Relaxed structures: Fm-3m BaTe(100) on I4/mcm KInTe2(110)

5 cells of BaTe(100) on 3 of KInTe2(110), with [001] along [001]; the film is strained by +4.5% and +4.2% in the plane and −1.2% along its normal. The learned potential PET-MAD placed the film on the substrate, for up to three pairs of terminations. DFT then relaxed up to 6 Å on each side of the interface, with the rest of the substrate held and the rest of the film rigid, and the same atoms of each slab alone.

The interface (30 Ba, 24 In, 24 K and 78 Te atoms), relaxed in r2SCAN+rVV10:
156
Lattice="3.782 6.2857 0 -17.5613 6.2857 0 0 0 57.6" pbc="T T F"
K -11.384 4.709 6.769
K -4.27 4.709 6.769
K -14.717 10.995 6.769
Te -2.601 1.57 7.24
Te -13.048 7.855 7.24
Te -5.933 7.855 7.24
In -1.644 3.112 9.434
In -14.016 6.313 9.43
In -6.901 6.313 9.43
In 0.213 6.313 9.43
In -12.091 9.397 9.434
In -4.977 9.397 9.434
Te -6.003 3.626 9.469
Te 1.112 3.625 9.469
Te -9.658 5.8 9.47
Te -2.544 5.8 9.47
Te -9.335 9.911 9.469
Te -12.991 12.086 9.47
Te -2.61 1.569 11.585
Te -13.056 7.855 11.585
Te -5.942 7.855 11.585
K 0.945 1.571 12.492
K -11.392 4.714 12.492
K -4.278 4.714 12.492
K 2.837 4.714 12.492
K -9.501 7.857 12.492
K -2.387 7.857 12.492
Te -7.835 4.714 13.386
Te -0.721 4.714 13.386
Te -11.168 11 13.386
Te -0.767 0.461 15.54
Te -4.457 2.682 15.54
In -8.781 3.143 15.54
In -1.666 3.143 15.54
In -14.004 6.286 15.54
In -6.89 6.286 15.54
In 0.225 6.286 15.54
Te -11.213 6.747 15.54
Te -4.099 6.747 15.54
Te -14.904 8.967 15.54
Te -7.789 8.967 15.54
In -12.113 9.428 15.54
Te -7.835 4.714 17.694
Te -0.721 4.714 17.694
Te -11.168 11 17.694
K 0.945 1.571 18.588
K -11.392 4.714 18.588
K -4.278 4.714 18.588
K 2.836 4.714 18.588
K -9.501 7.857 18.588
K -2.387 7.857 18.588
Te -2.612 1.571 19.483
Te -13.059 7.857 19.483
Te -5.944 7.857 19.483
In -8.781 3.143 21.636
In -1.666 3.143 21.636
Te -5.99 3.604 21.636
Te 1.125 3.604 21.636
Te -9.68 5.824 21.636
Te -2.566 5.824 21.636
In -14.004 6.286 21.636
In -6.89 6.286 21.636
In 0.225 6.286 21.636
In -12.113 9.428 21.636
Te -9.322 9.89 21.636
Te -13.013 12.11 21.636
Te -2.612 1.571 23.79
Te -13.059 7.857 23.79
Te -5.944 7.857 23.79
K 0.945 1.571 24.684
K -11.392 4.714 24.684
K -4.278 4.714 24.684
K 2.836 4.714 24.684
K -9.501 7.857 24.684
K -2.387 7.857 24.684
Te -7.861 4.706 25.58
Te -0.718 4.718 25.585
Te -11.138 11.011 25.568
Te -4.098 6.694 27.621
Te -14.902 9.018 27.608
Te -0.764 0.488 27.737
Te -4.457 2.666 27.726
In -1.704 3.146 27.704
In -6.855 6.211 27.744
In -14.043 6.325 27.722
In 0.264 6.293 27.705
In -4.955 9.386 27.729
In -12.146 9.508 27.734
Te -11.27 6.808 27.797
Te -7.728 8.911 27.805
Te -7.74 4.612 29.921
Te -0.726 4.725 29.867
Te -11.267 11.104 29.91
K 1.045 1.839 30.365
K -2.466 7.633 30.367
K -9.498 7.85 30.522
Te -2.623 1.639 33.367
Ba -0.728 4.779 33.431
Ba -5.759 3.828 33.48
Te -3.836 6.875 33.482
Te -15.193 8.991 33.487
Ba -13.272 12.041 33.506
Te -8.92 5.669 33.604
Te -10.093 10.24 33.613
Ba -12.137 7.168 33.679
Ba -6.88 8.738 33.667
Ba -2.626 1.656 36.871
Te -5.725 3.62 36.925
Te -0.732 4.797 36.933
Te -13.301 12.266 36.935
Ba -8.854 5.492 37.013
Ba -3.799 6.739 36.957
Te -12.079 7.277 37.026
Te -6.936 8.622 37.021
Ba -15.225 9.147 36.964
Ba -10.159 10.406 37.017
Te -2.621 1.661 40.451
Ba -5.755 3.546 40.451
Ba -0.73 4.804 40.451
Te -8.889 5.432 40.451
Te -3.864 6.689 40.451
Ba -12.023 7.318 40.451
Ba -6.998 8.575 40.451
Te -15.157 9.204 40.451
Te -10.132 10.461 40.451
Ba -13.266 12.346 40.451
Ba -2.621 1.661 43.92
Te -5.755 3.546 43.92
Te -0.73 4.804 43.92
Ba -8.889 5.432 43.92
Ba -3.864 6.689 43.92
Te -12.023 7.318 43.92
Te -6.998 8.575 43.92
Ba -15.157 9.204 43.92
Ba -10.132 10.461 43.92
Te -13.266 12.346 43.92
Te -2.625 1.658 47.388
Ba -5.748 3.548 47.409
Ba -0.723 4.806 47.409
Te -8.893 5.429 47.388
Te -3.868 6.686 47.388
Ba -12.016 7.32 47.409
Ba -6.991 8.577 47.409
Te -15.161 9.2 47.388
Te -10.136 10.458 47.388
Ba -13.259 12.348 47.409
Ba -2.618 1.653 50.766
Te -5.755 3.54 50.85
Te -0.73 4.797 50.85
Ba -8.886 5.424 50.766
Ba -3.861 6.681 50.766
Te -12.023 7.311 50.85
Te -6.998 8.568 50.85
Ba -15.154 9.195 50.766
Ba -10.129 10.453 50.766
Te -13.266 12.34 50.85

The strained slab of Fm-3m BaTe(100) alone (30 Ba and 30 Te atoms), relaxed in r2SCAN+rVV10:
60
Lattice="3.782 6.2857 0 -17.5613 6.2857 0 0 0 30.72" pbc="T T F"
Te -2.621 1.663 6.697
Te -8.89 5.434 6.697
Te -3.865 6.691 6.697
Te -15.158 9.206 6.697
Te -10.133 10.463 6.697
Ba -5.753 3.546 6.78
Ba -0.728 4.803 6.78
Ba -12.021 7.317 6.78
Ba -6.996 8.574 6.78
Ba -13.264 12.345 6.78
Ba -2.62 1.666 10.135
Ba -8.888 5.438 10.135
Ba -3.863 6.695 10.135
Ba -15.156 9.209 10.135
Ba -10.131 10.466 10.135
Te -5.757 3.553 10.157
Te -0.732 4.81 10.157
Te -12.025 7.324 10.157
Te -7 8.581 10.157
Te -13.268 12.353 10.157
Te -2.62 1.669 13.625
Ba -5.754 3.555 13.625
Ba -0.729 4.812 13.625
Te -8.888 5.441 13.625
Te -3.863 6.698 13.625
Ba -12.022 7.326 13.625
Ba -6.997 8.583 13.625
Te -15.156 9.212 13.625
Te -10.131 10.469 13.625
Ba -13.265 12.355 13.625
Ba -2.62 1.669 17.093
Te -5.754 3.555 17.093
Te -0.729 4.812 17.093
Ba -8.888 5.441 17.093
Ba -3.863 6.698 17.093
Te -12.022 7.326 17.093
Te -6.997 8.583 17.093
Ba -15.156 9.212 17.093
Ba -10.131 10.469 17.093
Te -13.265 12.355 17.093
Te -2.624 1.666 20.562
Ba -5.747 3.557 20.582
Ba -0.722 4.814 20.582
Te -8.892 5.437 20.562
Te -3.867 6.694 20.562
Ba -12.015 7.328 20.582
Ba -6.99 8.585 20.582
Te -15.161 9.209 20.562
Te -10.136 10.466 20.562
Ba -13.258 12.357 20.582
Ba -2.617 1.661 23.939
Ba -8.885 5.432 23.939
Ba -3.86 6.69 23.939
Ba -15.153 9.204 23.939
Ba -10.128 10.461 23.939
Te -5.754 3.548 24.023
Te -0.729 4.805 24.023
Te -12.022 7.319 24.023
Te -6.997 8.577 24.023
Te -13.265 12.348 24.023
